Relaxed structures: amorphous SiO2/HfO2 with an oxide layer of 75% Li and 25% Be

Each slab has the added oxide between SiO2 below and HfO2 above. Learned potentials melted, quenched and relaxed it. DFT then relaxed only its middle, for up to 12 steps.

A slab (Be2Hf24Li6O101Si24), relaxed in r2SCAN:
157
Lattice="10.5 0 0 0 10.5 0 0 0 27" pbc="T T F"
O 5.556 5.339 5.101
O 2.915 6.08 5.128
O 3.831 10.454 5.141
O 4.749 7.971 5.222
O 6.627 9.704 5.245
O 1.243 9.675 5.376
Si 4.431 6.442 5.607
O 9.223 9.119 5.644
O 7.293 3.114 5.654
Si 5.069 9.499 5.681
O 1.045 4.351 5.762
O 0.517 7.113 5.76
Si 2.395 0.167 5.939
O 1.891 1.73 5.994
Si 1.555 5.878 6.018
O 9.864 2.401 6.065
Si 6.113 4.17 6.1
Si 0.204 8.68 6.152
Si 7.862 9.688 6.322
Si 0.844 2.901 6.498
Si 8.362 2.306 6.631
O 4.822 3.277 6.572
O 8.015 0.734 6.81
O 4.457 6.346 7.221
O 5.171 9.845 7.28
O 6.718 4.893 7.439
O 2.683 10.059 7.426
O 7.599 8.615 7.537
O 1.917 5.953 7.599
O 0.293 8.938 7.759
O 8.348 3.036 8.102
O 0.941 3.118 8.112
Si 4.509 2.993 8.152
Si 3.371 5.82 8.284
Si 4.021 10.445 8.261
O 3.85 1.557 8.351
Si 7.117 3.914 8.682
O 3.652 4.265 8.701
O 0.104 0.853 8.859
O 5.893 2.896 8.97
Si 7.612 8.94 9.092
Si 0.032 9.775 9.105
Si 0.824 2.201 9.465
O 3.532 6.826 9.546
O 9.06 9.377 9.597
O 3.962 9.547 9.639
O 6.661 10.19 9.62
O 7.213 7.542 9.796
O 7.348 4.62 10.12
O 0.985 9.384 10.345
O 2.064 1.931 10.363
O 10.196 3.026 10.401
Si 3.841 8.128 10.456
Li 10.446 5.071 10.713
O 8.209 1.339 11.002
O 0.482 6.742 10.952
Si 7.073 0.182 11.125
O 5.194 7.859 11.344
Si 6.821 7.678 11.356
Si 1.081 8.107 11.382
Li 2.401 0.678 11.555
Si 9.271 2.424 11.605
O 2.72 8.209 11.623
Si 7.247 4.626 11.767
O 7.459 9.155 11.802
O 7.193 6.265 12.105
O 6.015 0.759 12.182
O 8.622 3.825 12.195
O 6.077 3.819 12.563
O 10.087 1.601 12.713
Li 4.106 4.346 12.827
O 0.327 8.701 12.783
Li 4.801 7.504 13.155
O 2.062 0.369 13.504
Li 7.062 9.999 13.503
O 3.7 2.506 13.645
O 3.975 5.982 13.638
Hf 5.808 2.068 13.782
Hf 0.072 0.13 13.921
O 1.393 6.684 14.044
Si 0.2 7.701 14.148
O 6.159 8.411 14.067
O 8.767 9.745 14.311
Si 3.196 1.118 14.37
O 9.265 7.016 14.362
O 4.591 0.258 14.479
O 7.369 1.389 14.682
Be 5.279 9.349 15.072
Hf 3.03 6.525 15.165
Hf 7.697 7.892 15.237
O 0.556 8.84 15.301
O 4.009 8.399 15.603
O 10.329 1.077 15.701
O 2.528 1.605 15.819
O 5.12 2.505 15.782
O 1.839 4.921 15.983
Hf 8.376 0.203 16.132
O 4.377 5.2 16.156
O 6.543 9.669 16.177
Hf 3.31 3.475 16.398
O 7.007 6.685 16.648
O 8.797 8.747 16.77
O 2.032 7.424 17.207
Hf 0.993 1.315 17.43
O 7.769 1.578 17.434
Hf 0.29 8.608 17.39
Hf 5.78 1.776 17.517
Be 8.264 3.07 17.539
O 6.988 3.83 17.478
Hf 5.814 5.422 17.5
Hf 3.565 8.758 17.492
O 1.919 10.054 17.546
Hf 0.632 5.009 17.598
O 1.812 3.205 17.78
O 9.717 3.567 17.867
Li 6.959 8.516 17.927
O 9.958 0.039 18.026
O 4.629 0.063 18.003
O 10.1 6.743 17.991
O 4.503 3.367 18.068
O 4.649 7.106 18.117
O 0.665 1.71 19.678
O 5.915 1.71 19.676
O 0.666 5.21 19.68
O 5.916 5.212 19.677
O 0.669 8.705 19.682
O 5.917 8.708 19.678
O 3.388 1.718 19.872
O 8.638 1.709 19.87
O 3.387 5.221 19.873
O 8.639 5.213 19.874
O 3.388 8.716 19.873
O 8.64 8.71 19.873
Hf 4.503 3.469 20.16
Hf 9.753 3.462 20.16
Hf 4.506 6.967 20.162
Hf 9.757 6.962 20.165
Hf 4.503 10.466 20.159
Hf 9.754 10.461 20.16
Hf 1.918 1.716 21.262
Hf 7.166 1.709 21.26
Hf 1.918 5.217 21.265
Hf 7.168 5.211 21.263
Hf 1.921 8.714 21.266
Hf 7.169 8.71 21.263
O 0.622 3.467 21.636
O 5.872 3.465 21.634
O 0.627 6.961 21.641
O 5.876 6.962 21.636
O 0.623 10.466 21.635
O 5.871 10.464 21.634
O 3.064 3.468 21.686
O 8.313 3.459 21.683
O 3.07 6.969 21.692
O 8.318 6.962 21.69
O 3.064 10.468 21.684
O 8.313 10.46 21.684

A slab (Be2Hf24Li6O101Si24), relaxed in r2SCAN:
157
Lattice="10.5 0 0 0 10.5 0 0 0 27" pbc="T T F"
O 7.792 6.409 5.162
O 9.318 0.576 5.276
O 6.5 4.325 5.315
O 5.131 6.697 5.27
O 0.735 9.336 5.3
O 4.4 3.028 5.352
O 9.634 3.344 5.446
O 1.735 3.892 5.537
O 7.236 1.981 5.601
O 2.828 7.731 5.559
Si 6.416 5.857 5.737
O 10.344 5.91 5.653
Si 8.843 1.992 5.936
Si 5.953 2.95 5.917
O 9.013 8.357 5.915
Si 9.833 9.723 6.012
Si 0.259 4.372 6.056
Si 9.035 6.769 6.117
Si 2.049 9.017 6.157
Si 3.193 3.701 6.265
O 2.794 10.474 6.264
Si 3.943 6.858 6.372
O 3.531 5.275 6.746
O 3.059 2.506 7.387
O 6.294 5.914 7.366
O 9.304 1.963 7.505
O 5.747 2.725 7.506
Si 2.815 0.906 7.617
O 4.352 7.884 7.609
O 1.593 8.544 7.639
O 9.842 10.011 7.612
O 0.318 4.396 7.684
O 8.743 6.346 7.69
Si 10.226 0.905 8.339
O 1.346 0.961 8.308
O 3.918 0.04 8.502
Si 7.461 5.685 8.468
O 7.516 4.09 8.785
Si 4.12 8.934 8.875
Si 6.309 3.031 8.987
O 1.381 6.369 9.022
Si 1.443 7.949 9.13
Si 0.645 4.914 9.197
O 6.823 6.346 9.798
O 2.861 8.435 9.789
O 5.44 8.875 9.806
O 9.868 1.051 9.906
O 6.583 1.708 9.878
O 9.64 5.287 9.881
O 0.129 8.483 9.913
O 1.575 3.984 10.038
O 5.384 4.006 9.957
Li 3.305 4.109 10.416
O 7.973 8.925 10.512
Si 6.18 5.21 10.794
Si 6.447 8.924 11.038
Si 9.489 8.609 11.054
Si 9.164 5.559 11.396
Si 9.772 1 11.526
Si 6.691 1.472 11.519
O 4.859 5.772 11.528
O 7.577 4.959 11.683
O 9.284 7.152 11.785
O 8.265 1.461 11.915
O 9.931 9.911 11.943
O 6.232 10.366 11.868
O 10.164 4.765 12.321
O 6.134 7.863 12.261
O 0.184 2.044 12.374
O 5.968 2.501 12.448
Si 4.972 6.77 12.83
Si 0.011 3.466 13.248
Li 7.325 3.589 13.211
O 3.571 7.414 13.209
Be 6.31 9.889 13.537
Li 2.399 5.863 13.798
O 1.413 3.929 13.927
O 5.59 5.793 13.962
O 9.067 3.336 14.053
Be 3.517 8.724 14.146
O 4.955 9.554 14.171
O 2.304 9.702 14.277
O 7.59 10.017 14.31
Li 8.19 1.431 14.363
Li 7.258 6.615 14.434
Li 3.601 0.614 14.457
O 3.323 5.521 15.521
O 6.75 2.862 15.618
Hf 5.268 4.452 15.632
O 7.295 5.278 15.722
O 10.409 8.018 15.664
O 3.625 3.041 15.763
O 10.449 5.285 15.78
O 7.046 7.89 15.779
O 0.18 2.785 15.921
O 3.557 8.251 15.884
Hf 1.742 4.138 16.03
O 8.732 1.051 16.128
Hf 8.879 3.991 16.093
Hf 1.559 9.258 16.055
Hf 8.643 9.435 16.057
Hf 5.471 9.206 16.185
O 4.896 0.596 16.505
O 2.057 0.588 16.799
O 10.378 10.049 16.983
Hf 6.953 1.602 17.228
O 7.055 10.085 17.179
Hf 0.054 1.47 17.345
O 5.252 5.562 17.265
Hf 3.459 6.721 17.281
Hf 10.466 6.695 17.291
Hf 3.57 1.821 17.369
Hf 7.146 6.587 17.386
O 1.76 5.581 17.522
O 8.825 5.465 17.669
O 8.716 2.777 17.823
O 1.803 2.9 17.834
O 5.247 8.027 17.832
O 8.739 8.021 17.773
O 1.776 8.071 17.767
O 5.334 2.808 17.882
O 0.025 1.622 19.484
O 3.522 1.623 19.483
O 7.023 1.623 19.485
O 0.025 6.873 19.475
O 3.525 6.874 19.475
O 7.026 6.874 19.477
O 0.025 4.149 19.674
O 3.522 4.149 19.671
O 7.024 4.15 19.673
O 0.024 9.4 19.673
O 3.53 9.402 19.672
O 7.028 9.403 19.67
Hf 1.773 3.031 19.966
Hf 5.272 3.034 19.963
Hf 8.773 3.034 19.965
Hf 1.777 8.286 19.956
Hf 5.278 8.286 19.956
Hf 8.775 8.285 19.959
Hf 0.025 0.369 21.067
Hf 3.527 0.369 21.066
Hf 7.027 0.37 21.067
Hf 0.026 5.621 21.061
Hf 3.524 5.622 21.059
Hf 7.025 5.622 21.061
O 1.772 1.662 21.442
O 5.27 1.666 21.439
O 8.777 1.664 21.439
O 1.773 6.914 21.428
O 5.275 6.917 21.431
O 8.777 6.915 21.433
O 1.775 4.472 21.49
O 5.272 4.476 21.485
O 8.774 4.474 21.488
O 1.778 9.72 21.486
O 5.28 9.722 21.488
O 8.773 9.721 21.491

A slab (Be2Hf24Li6O101Si24), relaxed in r2SCAN:
157
Lattice="10.5 0 0 0 10.5 0 0 0 28" pbc="T T F"
O 3.676 7.601 5.465
O 3.082 10.198 5.599
O 5.307 5.463 5.681
O 2.122 2.226 5.762
O 2.661 4.949 5.756
O 0.123 4.007 5.957
O 5.762 9.239 5.972
Si 3.829 6.07 6.062
Si 4.127 9.036 6.144
O 0.396 0.261 6.19
O 7.866 4.524 6.214
O 7.292 7.121 6.205
Si 1.979 0.696 6.338
O 8.884 2.026 6.315
Si 1.704 3.715 6.318
O 8.358 9.813 6.269
Si 9.169 3.607 6.639
Si 6.698 5.622 6.561
Si 7.172 8.71 6.638
Si 9.377 0.523 6.767
O 3.804 6.419 7.645
O 4.008 9.13 7.761
O 2.336 0.606 7.933
O 1.901 3.538 7.921
O 6.119 5.39 8.113
O 9.402 3.874 8.224
O 7.287 8.563 8.272
O 9.405 0.626 8.394
O 8.967 6.445 8.508
Si 4.685 5.792 8.836
Si 3.455 10.267 8.756
Si 9.754 5.168 9.129
O 0.86 5.498 9.181
Si 8.414 7.812 9.182
O 4.608 0.813 9.279
Si 2.057 4.367 9.31
O 3.642 4.685 9.409
O 9.638 8.802 9.462
Si 9.461 10.378 9.801
O 2.778 9.403 9.966
O 5.026 6.645 10.155
O 7.999 0.171 10.407
Li 7.177 3.978 10.38
O 5.968 2.763 10.525
O 7.605 7.484 10.529
Si 5.01 1.54 10.667
O 9.238 5.026 10.666
O 0.098 0.371 10.818
O 1.763 3.672 10.757
O 3.575 1.885 11.358
Si 2.245 8.738 11.383
O 0.839 8.048 11.53
O 5.652 0.344 11.63
Si 4.65 6.733 11.74
Si 7.24 0.256 11.819
Si 2.38 2.737 11.927
O 3.421 7.72 11.943
Si 7.392 7.806 12.084
Si 0.762 0.372 12.316
O 7.616 4.386 12.345
Si 8.965 5.331 12.252
O 4.436 5.244 12.378
O 2.162 10.065 12.377
O 7.755 1.63 12.518
O 1.132 1.939 12.55
O 5.942 7.318 12.527
O 7.659 9.328 12.529
O 8.585 6.871 12.736
Li 10.137 8.427 12.832
Si 7.332 3.025 13.222
O 10.063 4.946 13.331
O 2.986 3.349 13.384
O 10.235 10.434 13.475
O 5.747 3.148 13.597
Si 4.46 4.187 13.61
Be 9.939 3.74 14.234
O 8.496 3.078 14.384
Be 2.141 2.896 14.848
O 7.592 0.379 14.972
O 0.632 3.164 14.962
O 4.243 4.781 15.049
Hf 9.296 0.967 15.063
Li 9.512 6.214 15.305
Li 5.953 0.931 15.448
Li 3.006 6.154 15.531
O 2.76 2.499 16.177
O 9.957 7.484 16.491
O 9.917 10.296 16.575
O 9.309 2.28 16.742
O 6.016 2.44 16.67
O 9.43 4.86 16.686
O 2.503 7.604 16.679
O 5.638 7.625 16.691
O 2.321 4.926 16.837
O 2.46 10.137 16.847
O 5.588 10.272 16.801
O 6.099 4.905 16.927
Hf 4.323 3.734 17.01
Hf 0.672 3.686 17.081
Li 7.235 8.914 17.112
Hf 7.697 3.624 17.249
Hf 0.799 8.82 17.176
Hf 4.176 8.852 17.25
Hf 9.387 0.888 18.338
Hf 2.516 1.016 18.302
Hf 5.955 1.019 18.307
O 0.829 2.158 18.32
Hf 6.005 6.42 18.271
Hf 9.452 6.379 18.267
O 7.764 7.406 18.304
O 4.158 2.204 18.401
Hf 2.449 6.287 18.387
O 7.683 2.215 18.647
O 4.162 4.91 18.693
O 0.746 7.472 18.687
O 4.144 7.461 18.73
O 7.731 10.219 18.672
O 0.638 4.903 18.752
O 7.834 4.909 18.801
O 0.652 10.147 18.801
O 4.172 10.179 18.854
O 2.453 0.817 20.443
O 5.953 0.82 20.437
O 9.444 0.819 20.44
O 2.455 6.069 20.447
O 5.957 6.071 20.449
O 9.446 6.07 20.451
O 2.457 3.54 20.636
O 5.954 3.543 20.641
O 9.452 3.543 20.639
O 2.456 8.79 20.639
O 5.959 8.789 20.642
O 9.455 8.789 20.639
Hf 0.705 4.657 20.928
Hf 4.206 4.656 20.93
Hf 7.703 4.66 20.933
Hf 0.705 9.905 20.924
Hf 4.208 9.904 20.923
Hf 7.705 9.906 20.923
Hf 2.455 2.067 22.026
Hf 5.953 2.065 22.026
Hf 9.451 2.069 22.025
Hf 2.456 7.319 22.031
Hf 5.957 7.319 22.036
Hf 9.454 7.32 22.035
O 0.697 0.772 22.396
O 4.207 0.77 22.396
O 7.7 0.773 22.397
O 0.706 3.213 22.448
O 0.706 6.022 22.403
O 4.205 6.022 22.405
O 7.702 6.023 22.413
O 4.202 3.212 22.455
O 7.703 3.215 22.455
O 0.706 8.465 22.453
O 4.206 8.464 22.453
O 7.708 8.467 22.457

A slab (Be2Hf24Li6O101Si24), relaxed in r2SCAN:
157
Lattice="10.5 0 0 0 10.5 0 0 0 28" pbc="T T F"
O 2.317 4.683 5.479
O 10.159 4.002 5.641
O 4.77 3.497 5.672
O 4.715 6.122 5.75
O 7.372 3.883 6.031
Si 3.841 4.795 6.071
O 1.594 2.268 6.253
Si 1.159 3.825 6.268
O 6.919 7.622 6.283
O 6.469 1.469 6.505
O 2.811 0.039 6.625
Si 6.066 3.047 6.555
Si 8.874 3.632 6.593
O 8.157 9.908 6.626
Si 5.41 7.195 6.76
O 4.389 8.449 6.828
O 8.982 2.022 6.886
O 9.612 7.793 7.04
Si 7.846 0.887 7.182
Si 8.081 8.376 7.167
Si 2.26 1.358 7.402
Si 3.17 9.232 7.518
O 3.602 4.779 7.67
O 1.856 8.238 7.685
O 1.033 4.197 7.854
O 8.996 4.578 7.916
O 5.712 3.369 8.127
O 3.384 2.216 8.214
Si 0.318 7.854 8.161
O 5.585 6.609 8.275
O 1.217 0.791 8.504
Si 4.162 3.597 8.613
O 7.567 8.204 8.726
O 7.768 0.681 8.768
Si 10.361 4.846 8.768
O 0.245 6.421 8.934
O 3.718 9.927 8.895
O 10.392 9.069 9.137
Si 6.455 7.263 9.454
Si 0.593 10.427 9.721
O 5.57 0.758 10.024
Si 7.096 1.297 10.135
Si 4.776 9.844 10.142
O 3.99 3.947 10.155
O 10.281 4.201 10.227
O 5.572 8.403 10.223
O 7.16 2.945 10.301
O 6.987 5.935 10.281
O 10.05 0.7 10.683
O 1.756 9.998 10.712
Si 7.019 4.423 11.032
O 7.674 0.529 11.437
O 4.116 9.968 11.616
Si 4.102 4.42 11.718
Si 9.954 4.529 11.777
Li 0.473 7.781 11.848
Si 9.146 10.433 11.849
O 9.361 8.863 11.918
O 5.727 4.403 11.996
O 8.337 4.547 11.964
O 3.442 5.824 12.004
Si 2.55 9.716 12.086
O 0.005 5.962 12.363
O 2.224 8.173 12.368
Li 8.739 7.14 12.46
Li 3.993 1.346 12.716
O 3.45 3.275 12.68
Be 3.246 7.11 12.787
O 0.234 3.621 12.853
O 2.357 0.329 13.204
O 9.533 0.648 13.311
Li 0.741 1.685 13.307
Be 0.651 5.014 13.505
O 3.94 7.462 14.109
O 8.334 6.695 14.213
Si 8.673 0.45 14.718
O 7.353 1.376 14.682
Hf 3.024 3.457 14.665
O 8.124 9.395 14.66
O 1.433 5.071 14.796
Li 7.414 5.182 14.82
Li 2.842 0.472 15.001
O 1.521 2.134 15.005
O 4.441 2.117 15.03
Si 8.728 7.946 15.102
O 4.134 5.06 15.303
Si 3.95 6.65 15.443
O 10.318 8.199 15.392
O 9.656 0.722 16.034
Hf 6.047 1.699 16.178
O 2.592 6.97 16.496
O 5.042 7.229 16.528
O 7.89 7.674 16.544
O 4.7 10.259 16.487
O 7.166 3.341 16.636
O 2.437 3.547 16.824
Hf 1.177 5.217 16.808
O 1.912 10.477 16.763
Hf 0.883 1.897 16.9
O 7.167 0.104 16.953
O 10.237 3.852 16.999
Hf 0.954 8.63 16.983
Hf 6.106 8.896 17.114
O 0.065 6.699 17.582
O 4.723 1.9 17.961
Hf 8.484 3.456 18.114
Hf 3.524 0.079 18.155
Hf 8.69 0.232 18.245
O 9.952 9.104 18.153
Hf 8.78 7.196 18.315
O 9.925 1.786 18.354
Hf 3.736 3.594 18.377
O 4.772 5.264 18.434
Hf 3.761 6.977 18.352
O 7.956 5.372 18.633
O 4.772 8.811 18.605
O 2.22 1.762 18.674
O 2.209 5.355 18.681
O 2.243 8.683 18.652
O 7.451 1.835 18.828
O 7.441 8.776 18.772
O 3.394 0.066 20.378
O 8.645 0.059 20.386
O 3.392 3.568 20.382
O 8.643 3.565 20.385
O 3.388 7.075 20.38
O 8.64 7.064 20.384
O 0.868 0.067 20.573
O 6.12 0.066 20.578
O 0.867 3.568 20.574
O 6.119 3.567 20.579
O 0.863 7.069 20.573
O 6.115 7.066 20.576
Hf 1.985 1.817 20.863
Hf 7.235 1.815 20.871
Hf 1.981 5.32 20.864
Hf 7.231 5.318 20.87
Hf 1.984 8.818 20.862
Hf 7.233 8.816 20.869
Hf 4.647 0.065 21.963
Hf 9.902 0.063 21.965
Hf 4.647 3.566 21.966
Hf 9.899 3.565 21.966
Hf 4.644 7.068 21.964
Hf 9.897 7.066 21.966
O 3.356 1.819 22.335
O 8.608 1.818 22.341
O 3.352 5.322 22.335
O 8.606 5.318 22.34
O 3.355 8.822 22.335
O 8.606 8.815 22.342
O 0.548 1.815 22.386
O 5.796 1.815 22.392
O 0.546 5.317 22.389
O 5.793 5.317 22.392
O 0.548 8.817 22.389
O 5.795 8.814 22.391

A slab (Be2Hf24Li6O101Si24), relaxed in r2SCAN:
157
Lattice="10.5 0 0 0 10.5 0 0 0 28" pbc="T T F"
O 1.498 8.148 5.409
O 4.139 8.991 5.539
O 9.318 9.075 5.511
O 3.448 6.298 5.829
O 6.758 9.815 5.778
Si 2.994 7.885 6.012
Si 0.307 8.926 6.2
O 0.81 10.486 6.303
Si 8.231 9.89 6.437
Si 5.265 9.789 6.465
O 5.073 0.924 6.639
O 8.931 0.849 6.829
O 4.364 3.748 6.87
O 0.397 2.699 7.081
Si 3.603 5.219 7.09
Si 0.012 1.104 7.192
Si 4.455 2.186 7.476
O 2.082 4.79 7.52
O 2.825 8.132 7.62
O 10.45 8.149 7.618
O 2.952 1.601 7.675
O 5.263 8.869 7.842
O 8.076 9.159 7.87
Si 1.056 3.74 8.19
O 4.382 6.175 8.197
O 8.307 6.559 8.289
Si 9.045 8.014 8.448
Si 4.171 7.804 8.478
O 0.596 0.721 8.69
O 5.297 2.321 8.875
Si 2.056 1.378 9.008
O 6.665 4.502 8.99
O 10.365 4.466 8.996
O 1.794 2.926 9.421
Si 7.554 5.723 9.505
O 7.833 2.255 9.681
Si 6.49 3.03 9.719
O 3.01 0.587 10.033
O 3.891 8.076 10.025
O 9.405 8.285 9.993
O 6.596 6.721 10.387
Li 8.391 0.886 10.514
Si 10.068 4.542 10.584
O 8.608 5.211 10.651
O 10.186 3.066 11.266
O 5.809 3.247 11.255
O 0.57 5.553 11.385
Si 9.263 8.679 11.534
Si 3.069 0.596 11.641
Si 3.726 8.104 11.62
O 9.171 10.245 11.806
O 1.566 1.105 12.028
Si 6.617 7.069 11.976
O 2.568 7.077 12.114
O 3.277 9.571 12.128
O 7.935 8.009 12.195
O 5.164 7.766 12.271
O 4.272 1.388 12.382
Si 0.513 2.3 12.41
O 10.499 7.959 12.381
O 7.075 1.318 12.501
Si 5.754 2.209 12.526
Si 1.036 6.666 12.45
Be 8.405 0.671 12.966
O 6.724 5.878 13.055
O 1.428 3.412 13.151
Li 5.108 4.9 13.241
O 9.965 1.578 13.437
O 5.473 3.049 13.924
O 1.02 6.149 14.002
Li 9.044 7.729 13.994
O 8.352 10.427 14.354
O 1.983 9.597 14.597
Hf 0.242 0.021 14.666
Si 1.755 3.174 14.722
O 9.07 5.71 14.699
O 7.112 8.101 14.713
O 5.63 10.288 14.666
O 1.898 1.575 14.96
Si 7.071 9.685 15.036
Hf 3.704 0.073 15.124
Hf 7.066 6.094 15.108
O 3.038 3.973 15.171
Si 0.08 5.515 15.196
O 5.146 5.558 15.257
O 10.071 8.669 15.292
O 0.428 3.893 15.477
Hf 4.883 3.678 15.812
Li 1.516 8.177 15.82
Li 9.691 2.456 16.273
O 6.972 4.201 16.356
O 10.449 0.651 16.521
O 4.323 1.473 16.461
O 3.79 9.24 16.528
O 0.477 6.298 16.578
O 7.495 9.884 16.704
O 7.94 7.002 16.773
Hf 9.261 8.677 17.098
O 8.536 2.092 17.738
O 0.699 8.891 17.739
O 3.929 3.658 17.777
Be 2.389 3.66 18.146
Hf 7.448 3.71 18.198
Hf 0.725 0.4 18.347
O 1.963 2.151 18.263
Hf 7.382 0.623 18.388
Hf 4.065 1.656 18.436
Hf 4.06 8.738 18.377
Hf 0.829 6.701 18.524
O 2.695 7.343 18.504
O 6.073 2.239 18.585
Li 4.042 5.648 18.642
Hf 7.385 6.689 18.646
O 5.733 7.718 18.553
O 9.322 7.515 18.792
O 1.903 4.9 18.893
O 8.902 4.889 18.907
O 6.064 5.06 18.939
O 9.213 10.238 18.882
O 2.605 10.272 18.931
O 5.471 10.338 18.899
O 0.513 0.976 20.596
O 3.998 0.969 20.59
O 7.518 0.971 20.595
O 0.515 6.225 20.591
O 4.014 6.221 20.594
O 7.496 6.224 20.596
O 0.508 3.702 20.793
O 4.007 3.692 20.777
O 7.503 3.698 20.783
O 0.513 8.948 20.783
O 4.011 8.944 20.785
O 7.515 8.948 20.793
Hf 2.261 4.815 21.074
Hf 5.753 4.818 21.078
Hf 9.256 4.813 21.076
Hf 2.262 10.066 21.076
Hf 5.761 10.059 21.075
Hf 9.265 10.067 21.082
Hf 0.509 2.229 22.179
Hf 4.005 2.228 22.172
Hf 7.506 2.231 22.174
Hf 0.513 7.482 22.173
Hf 4.01 7.478 22.178
Hf 7.509 7.477 22.18
O 5.756 0.937 22.538
O 2.263 6.188 22.545
O 9.258 6.188 22.542
O 2.257 0.937 22.551
O 9.263 0.939 22.553
O 2.263 3.38 22.602
O 5.753 3.378 22.602
O 9.251 3.379 22.601
O 5.755 6.186 22.556
O 2.26 8.63 22.604
O 5.76 8.628 22.605
O 9.265 8.628 22.605

A slab (Be2Hf24Li6O101Si24), relaxed in r2SCAN:
157
Lattice="10.5 0 0 0 10.5 0 0 0 28" pbc="T T F"
O 9.98 6.447 5.393
O 8.835 9.25 5.414
O 1.002 4.284 5.739
O 8.344 1.584 5.821
Si 9.176 7.733 6.032
O 8.813 4.104 6.135
O 4.013 0.08 6.195
O 3.7 4.014 6.157
Si 10.143 5.045 6.234
O 7.734 7.048 6.224
O 5.351 8.254 6.188
Si 8.335 0.041 6.343
O 2.123 1.965 6.26
O 6.27 3.27 6.405
Si 2.203 3.553 6.565
O 1.362 9.98 6.619
Si 7.845 2.907 6.656
O 6.756 10.362 6.682
Si 2.582 0.539 6.847
O 5.545 5.747 6.775
Si 5.262 9.753 6.811
Si 6.294 7.138 6.905
Si 5.084 4.227 6.973
O 10.095 8.07 7.328
O 9.394 0.018 7.598
Si 0.196 9.522 7.684
O 10.331 5.324 7.836
O 1.98 3.914 8.153
O 7.871 2.614 8.271
O 2.798 0.661 8.447
O 4.989 9.603 8.398
O 4.756 4.007 8.543
O 6.611 7.559 8.452
Si 0.583 4.335 8.883
O 10.26 2.956 9.055
O 0.914 9.46 9.133
Si 6.001 8.755 9.389
Si 8.758 2.681 9.606
Li 3.649 2.331 9.734
Si 2.077 10.441 9.755
O 6.441 5.34 9.987
O 7.096 9.769 9.978
Si 5.065 4.487 10.059
O 0.918 4.853 10.36
O 8.412 1.409 10.492
O 3.889 5.554 10.474
O 8.512 3.916 10.578
O 3.027 9.524 10.646
O 1.841 1.278 10.666
O 8.812 6.475 10.661
O 5.204 8.176 10.674
O 4.957 3.154 10.891
Si 7.744 5.275 10.922
Si 7.661 0.176 11.206
Si 3.997 8.697 11.62
Si 0.866 4.515 11.961
Si 3.526 5.831 12.015
Si 9.656 6.889 12.021
O 8.798 9.94 12.004
O 0.271 8.028 12.124
O 6.468 0.568 12.292
Si 1.806 1.629 12.309
O 3.223 7.418 12.254
O 0.72 2.931 12.384
O 2.286 4.981 12.541
O 7.253 5.141 12.451
Li 5.017 2.464 12.579
O 10.204 5.428 12.581
O 8.437 7.404 12.928
O 4.484 9.53 12.91
O 3.2 1.977 12.951
O 4.725 5.505 13.014
O 1.099 0.387 13.054
Hf 10.119 9.602 13.352
Si 6.139 5.01 13.601
Si 5.811 10.24 13.581
O 6.073 3.48 14.083
O 6.763 9.134 14.219
Li 10.259 2.315 14.306
Li 3.071 7.373 14.416
O 9.323 0.618 14.582
Hf 7.855 7.573 14.741
O 5.333 0.694 14.803
Li 3.624 1.685 14.759
O 6.43 6.019 14.856
O 9.791 8.418 14.993
O 1.528 6.688 15.144
Be 0.039 7.027 15.419
O 9.165 6.054 15.503
Be 6.136 3.383 15.597
O 3.928 7.203 16.144
O 10.328 2.515 16.303
O 7.149 2.452 16.44
Hf 9.183 0.881 16.484
O 5.108 4.139 16.455
O 3.843 1.882 16.677
O 7.236 7.584 16.784
Hf 5.572 0.948 16.872
Hf 5.411 6.129 16.954
Hf 2.266 6.36 16.983
O 0.227 7.033 17.174
O 7.53 10.44 17.204
O 1.802 4.378 17.277
O 0.061 10.242 17.342
Hf 8.811 6.198 17.417
O 7.075 5.187 17.819
Hf 3.694 3.412 18.017
O 5.188 9.877 17.966
Hf 0.401 3.177 18.079
O 3.873 5.449 18.092
Hf 7.492 3.328 18.297
O 9.404 4.538 18.288
Hf 0.328 8.643 18.349
Hf 6.905 8.87 18.325
O 2.135 7.765 18.608
Li 3.94 8.596 18.558
O 9.055 2.039 18.664
O 5.632 2.355 18.652
O 5.59 7.393 18.746
O 2.082 2.288 18.788
O 8.952 7.827 18.767
O 0.313 3.482 20.392
O 3.811 3.48 20.396
O 7.316 3.485 20.398
O 0.318 8.731 20.405
O 3.827 8.734 20.403
O 7.322 8.736 20.408
O 0.318 0.957 20.587
O 3.818 0.958 20.593
O 7.318 0.961 20.599
O 0.318 6.21 20.591
O 3.818 6.211 20.59
O 7.317 6.211 20.598
Hf 2.067 2.075 20.877
Hf 5.567 2.076 20.884
Hf 9.069 2.076 20.88
Hf 2.068 7.326 20.885
Hf 5.569 7.328 20.89
Hf 9.069 7.33 20.891
Hf 0.315 4.74 21.975
Hf 3.814 4.74 21.977
Hf 7.316 4.741 21.982
Hf 0.32 9.994 21.983
Hf 3.819 9.992 21.985
Hf 7.319 9.994 21.989
O 2.064 3.451 22.346
O 9.067 3.452 22.349
O 2.066 0.644 22.408
O 5.566 0.643 22.413
O 9.073 0.645 22.41
O 5.565 3.451 22.351
O 2.067 5.89 22.406
O 5.563 5.89 22.413
O 9.069 5.891 22.41
O 2.071 8.702 22.354
O 5.57 8.704 22.359
O 9.07 8.703 22.363
